Relaxed structures: I41/amd HfSiO4(100) on F-43m NbRuSb(110)

2 cells of HfSiO4(100) on 3 of NbRuSb(110), with [001] along [001]; the film is strained by +3.1% and −0.5% in the plane and −0.8% along its normal. The learned potential PET-MAD placed the film on the substrate, for up to three pairs of terminations. DFT then relaxed up to 6 Å on each side of the interface, with the rest of the substrate held and the rest of the film rigid, and the same atoms of each slab alone.

The interface (24 Hf, 33 Nb, 96 O, 33 Ru, 33 Sb and 24 Si atoms), relaxed in r2SCAN+rVV10:
243
Lattice="0 6.1499 0 -13.0459 0 0 0 0 56" pbc="T T F"
Sb -8.699 3.187 6.877
Sb -4.35 3.187 6.877
Sb -0.001 3.187 6.877
Nb -8.697 0.055 7.164
Nb -4.349 0.055 7.164
Nb 0 0.055 7.164
Ru -10.868 1.536 7.187
Ru -6.52 1.536 7.187
Ru -2.171 1.536 7.187
Nb -10.871 3.064 9.133
Nb -6.523 3.064 9.133
Nb -2.174 3.064 9.133
Ru -8.697 4.665 9.192
Ru -4.349 4.665 9.192
Ru 0 4.665 9.192
Sb -10.871 6.14 9.258
Sb -6.523 6.14 9.258
Sb -2.174 6.14 9.258
Nb -8.697 0.014 11.395
Nb -4.348 0.014 11.395
Nb 0 0.014 11.395
Ru -10.873 1.543 11.395
Ru -6.524 1.543 11.395
Ru -2.175 1.543 11.395
Sb -8.697 3.084 11.351
Sb -4.349 3.084 11.351
Sb 0 3.084 11.351
Sb -10.872 0 13.542
Sb -6.523 0 13.542
Sb -2.174 0 13.542
Nb -10.872 3.075 13.542
Nb -6.523 3.075 13.542
Nb -2.174 3.075 13.542
Ru -8.697 4.612 13.542
Ru -4.349 4.612 13.542
Ru 0 4.612 13.542
Nb -8.697 0 15.716
Nb -4.349 0 15.716
Nb 0 0 15.716
Ru -10.872 1.538 15.716
Ru -6.523 1.538 15.716
Ru -2.174 1.538 15.716
Sb -8.697 3.075 15.716
Sb -4.349 3.075 15.716
Sb 0 3.075 15.716
Sb -10.872 0 17.89
Sb -6.523 0 17.89
Sb -2.174 0 17.89
Nb -10.872 3.075 17.89
Nb -6.523 3.075 17.89
Nb -2.174 3.075 17.89
Ru -8.697 4.612 17.89
Ru -4.349 4.612 17.89
Ru 0 4.612 17.89
Nb -8.697 0 20.065
Nb -4.349 0 20.065
Nb 0 0 20.065
Ru -10.872 1.538 20.065
Ru -6.523 1.538 20.065
Ru -2.174 1.538 20.065
Sb -8.697 3.075 20.065
Sb -4.349 3.075 20.065
Sb 0 3.075 20.065
Sb -10.872 0 22.239
Sb -6.523 0 22.239
Sb -2.174 0 22.239
Nb -10.872 3.075 22.239
Nb -6.523 3.075 22.239
Nb -2.174 3.075 22.239
Ru -8.697 4.612 22.239
Ru -4.349 4.612 22.239
Ru 0 4.612 22.239
Ru -10.895 1.528 24.402
Ru -6.513 1.54 24.378
Ru -2.166 1.523 24.422
Sb -8.707 3.055 24.396
Sb -4.33 3.076 24.416
Sb -0.012 3.092 24.444
Nb -8.71 6.139 24.398
Nb -4.332 6.147 24.406
Nb -0.011 6.147 24.422
Ru -8.703 4.631 26.538
Sb -10.902 6.094 26.534
Sb -6.519 6.092 26.477
Nb -10.869 3.035 26.61
Nb -6.516 3.051 26.561
Ru -4.343 4.625 26.598
Sb -2.163 6.121 26.584
Nb -2.188 3.039 26.669
Ru -0.015 4.613 26.671
Ru -6.529 1.566 28.492
Nb -8.692 0.224 28.583
Ru -10.865 1.561 28.563
Nb -4.399 0.14 28.651
Ru -2.179 1.538 28.697
Nb -13.028 0.039 28.8
Sb -8.688 3.268 28.838
Sb -13.025 3.173 28.927
Sb -4.359 3.162 28.864
O -1.557 0.246 30.534
O -8.399 0.291 30.604
O -11.72 5.822 30.564
O -4.989 5.867 30.586
O -10.402 1.862 31.745
O -6.3 1.875 31.731
Hf -1.801 2.261 31.742
O -3.001 4.28 31.734
Si -11.613 0.762 31.773
Si -5.075 0.804 31.802
Hf -8.351 2.298 31.765
Hf -11.635 3.85 31.754
Hf -5.049 3.887 31.757
O -7.124 4.269 31.752
Si -8.351 5.342 31.803
Si -1.777 5.356 31.77
O -12.802 1.873 31.866
O -3.867 1.886 31.853
O -9.569 4.263 31.851
O -0.616 4.236 31.951
O -1.866 0.338 32.947
O -8.324 0.32 32.984
O -11.573 5.806 32.974
O -5.109 5.816 32.974
O -8.345 2.734 33.798
O -1.856 2.708 33.811
O -11.598 3.408 33.803
O -5.08 3.404 33.801
Hf -8.351 0.762 35.017
Hf -1.832 0.765 35.003
O -12.823 1.205 35.003
O -10.402 1.199 35.005
O -6.303 1.213 35.008
O -3.888 1.187 35.016
Si -11.609 2.297 35.003
Si -5.084 2.297 35.006
Si -8.353 3.836 35.01
Si -1.834 3.829 34.999
O -9.555 4.938 35.016
O -7.136 4.92 35.015
O -3.036 4.935 34.999
O -0.619 4.922 34.999
Hf -11.612 5.364 35.009
Hf -5.087 5.367 35.017
O -8.375 2.739 36.218
O -1.852 2.739 36.218
O -11.588 3.391 36.218
O -5.065 3.391 36.218
O -8.331 0.318 37.052
O -1.808 0.318 37.052
O -11.634 5.813 37.052
O -5.111 5.813 37.052
Si -11.608 0.76 38.26
Si -5.085 0.76 38.26
O -10.391 1.849 38.263
O -3.868 1.849 38.263
O -12.806 1.863 38.26
O -6.283 1.863 38.26
Hf -8.345 2.293 38.261
Hf -1.822 2.293 38.261
Hf -11.618 3.834 38.261
Hf -5.095 3.834 38.261
O -9.572 4.28 38.264
O -7.156 4.269 38.258
O -3.049 4.28 38.264
O -0.633 4.269 38.258
Si -8.354 5.37 38.26
Si -1.831 5.37 38.26
O -8.326 0.316 39.469
O -1.803 0.316 39.469
O -11.636 5.814 39.47
O -5.113 5.814 39.47
O -8.373 2.738 40.303
O -1.85 2.738 40.303
O -11.593 3.393 40.303
O -5.07 3.393 40.303
Hf -8.356 0.759 41.512
Hf -1.833 0.759 41.512
O -12.833 1.205 41.515
O -10.418 1.194 41.509
O -6.31 1.205 41.515
O -3.895 1.194 41.509
Si -11.616 2.295 41.511
Si -5.093 2.295 41.511
Si -8.347 3.835 41.511
Si -1.824 3.835 41.511
O -9.545 4.938 41.511
O -7.13 4.924 41.514
O -3.022 4.938 41.511
O -0.607 4.924 41.514
Hf -11.606 5.368 41.512
Hf -5.083 5.368 41.512
O -8.375 2.739 42.721
O -1.852 2.739 42.721
O -11.588 3.391 42.721
O -5.065 3.391 42.721
O -8.331 0.318 43.555
O -1.808 0.318 43.555
O -11.634 5.813 43.554
O -5.111 5.813 43.554
Si -11.617 0.75 44.766
Si -5.094 0.75 44.766
O -10.402 1.839 44.764
O -3.879 1.839 44.764
O -12.821 1.851 44.765
O -6.298 1.851 44.765
Hf -8.351 2.316 44.771
Hf -1.828 2.316 44.771
Hf -11.613 3.812 44.77
Hf -5.09 3.812 44.77
O -9.563 4.291 44.765
O -7.144 4.278 44.763
O -3.04 4.291 44.765
O -0.621 4.278 44.763
Si -8.348 5.379 44.766
Si -1.825 5.379 44.766
O -8.351 0.353 45.967
O -1.828 0.353 45.967
O -11.617 5.776 45.967
O -5.093 5.776 45.967
O -8.353 2.794 46.796
O -1.83 2.794 46.796
O -11.613 3.335 46.796
O -5.09 3.335 46.796
Hf -8.351 0.866 47.968
Hf -1.829 0.866 47.968
Hf -11.611 5.258 47.967
Hf -5.089 5.258 47.967
O -12.796 1.156 48.145
O -10.431 1.154 48.142
O -6.274 1.156 48.145
O -3.908 1.154 48.142
Si -11.612 2.317 48.137
Si -5.089 2.317 48.137
Si -8.351 3.811 48.138
Si -1.828 3.811 48.138
O -9.532 4.976 48.147
O -7.168 4.973 48.145
O -3.009 4.976 48.147
O -0.645 4.973 48.145
O -8.351 2.587 49.177
O -1.828 2.587 49.177
O -11.611 3.541 49.177
O -5.088 3.541 49.177

The strained slab of I41/amd HfSiO4(100) alone (24 Hf, 96 O and 24 Si atoms), relaxed in r2SCAN+rVV10:
144
Lattice="0 6.1499 0 -13.0459 0 0 0 0 32" pbc="T T F"
O -8.373 0.345 6.718
O -1.85 0.346 6.718
O -11.634 5.522 6.718
O -5.111 5.522 6.718
O -12.815 1.77 7.747
O -10.453 1.768 7.748
O -6.292 1.77 7.747
O -3.93 1.768 7.748
O -9.554 4.1 7.749
O -7.192 4.098 7.748
O -3.031 4.1 7.749
O -0.67 4.099 7.748
Si -11.635 0.604 7.754
Si -5.112 0.604 7.754
Si -8.373 5.264 7.755
Si -1.85 5.264 7.755
Hf -8.373 2.065 7.917
Hf -1.85 2.065 7.917
Hf -11.635 3.802 7.917
Hf -5.112 3.802 7.917
O -8.37 0.127 9.095
O -1.847 0.127 9.095
O -11.637 5.742 9.095
O -5.114 5.742 9.095
O -8.376 2.57 9.919
O -1.853 2.57 9.919
O -11.632 3.299 9.919
O -5.109 3.299 9.919
Hf -8.373 0.609 11.121
Hf -1.85 0.609 11.121
O -12.848 1.087 11.122
O -10.424 1.074 11.119
O -6.325 1.087 11.122
O -3.901 1.074 11.119
Si -11.631 2.174 11.12
Si -5.108 2.174 11.12
Si -8.377 3.695 11.12
Si -1.854 3.695 11.12
O -9.583 4.794 11.119
O -7.159 4.782 11.122
O -3.06 4.794 11.119
O -0.636 4.782 11.122
Hf -11.634 5.26 11.121
Hf -5.111 5.26 11.121
O -8.397 2.608 12.332
O -1.874 2.608 12.332
O -11.61 3.26 12.332
O -5.087 3.26 12.332
O -8.354 0.187 13.166
O -1.831 0.187 13.166
O -11.656 5.682 13.166
O -5.133 5.682 13.166
Si -11.63 0.629 14.374
Si -5.107 0.629 14.374
O -12.829 1.732 14.374
O -10.413 1.718 14.377
O -6.306 1.732 14.374
O -3.89 1.718 14.377
Hf -8.367 2.163 14.375
Hf -1.844 2.163 14.375
Hf -11.64 3.704 14.375
Hf -5.117 3.704 14.375
O -9.594 4.15 14.377
O -7.178 4.138 14.372
O -3.071 4.15 14.377
O -0.655 4.138 14.372
Si -8.376 5.239 14.374
Si -1.853 5.239 14.374
O -8.348 0.185 15.583
O -1.825 0.185 15.583
O -11.658 5.683 15.584
O -5.135 5.683 15.584
O -8.395 2.607 16.417
O -1.872 2.607 16.417
O -11.615 3.262 16.417
O -5.092 3.262 16.417
Hf -8.378 0.629 17.626
Hf -1.855 0.629 17.626
O -12.855 1.075 17.629
O -10.44 1.063 17.623
O -6.332 1.075 17.629
O -3.917 1.063 17.623
Si -11.638 2.164 17.625
Si -5.115 2.164 17.625
Si -8.369 3.704 17.625
Si -1.846 3.704 17.625
O -9.567 4.807 17.625
O -7.152 4.793 17.628
O -3.044 4.807 17.625
O -0.629 4.793 17.628
Hf -11.628 5.238 17.626
Hf -5.105 5.238 17.626
O -8.397 2.608 18.835
O -1.874 2.608 18.835
O -11.61 3.26 18.834
O -5.087 3.26 18.834
O -8.354 0.187 19.669
O -1.831 0.187 19.669
O -11.656 5.682 19.668
O -5.133 5.682 19.668
Si -11.639 0.619 20.88
Si -5.116 0.619 20.88
O -12.843 1.72 20.879
O -10.424 1.709 20.878
O -6.32 1.72 20.879
O -3.901 1.709 20.878
Hf -8.373 2.186 20.885
Hf -1.85 2.186 20.885
Hf -11.635 3.682 20.884
Hf -5.112 3.682 20.884
O -7.166 4.148 20.877
O -0.643 4.148 20.877
O -9.585 4.16 20.879
O -3.062 4.16 20.879
Si -8.37 5.249 20.88
Si -1.847 5.249 20.88
O -8.373 0.223 22.081
O -1.85 0.223 22.081
O -11.639 5.645 22.081
O -5.116 5.645 22.081
O -8.375 2.664 22.91
O -1.852 2.664 22.91
O -11.635 3.205 22.91
O -5.112 3.205 22.91
Hf -8.374 0.735 24.081
Hf -1.851 0.735 24.081
Hf -11.634 5.127 24.081
Hf -5.111 5.127 24.081
O -12.819 1.026 24.259
O -10.453 1.024 24.256
O -6.296 1.026 24.259
O -3.93 1.024 24.256
Si -11.634 2.186 24.251
Si -5.112 2.186 24.251
Si -8.373 3.68 24.252
Si -1.85 3.68 24.252
O -9.554 4.845 24.261
O -7.19 4.843 24.259
O -3.031 4.845 24.261
O -0.667 4.843 24.259
O -8.373 2.457 25.291
O -1.85 2.457 25.291
O -11.633 3.41 25.291
O -5.111 3.41 25.291
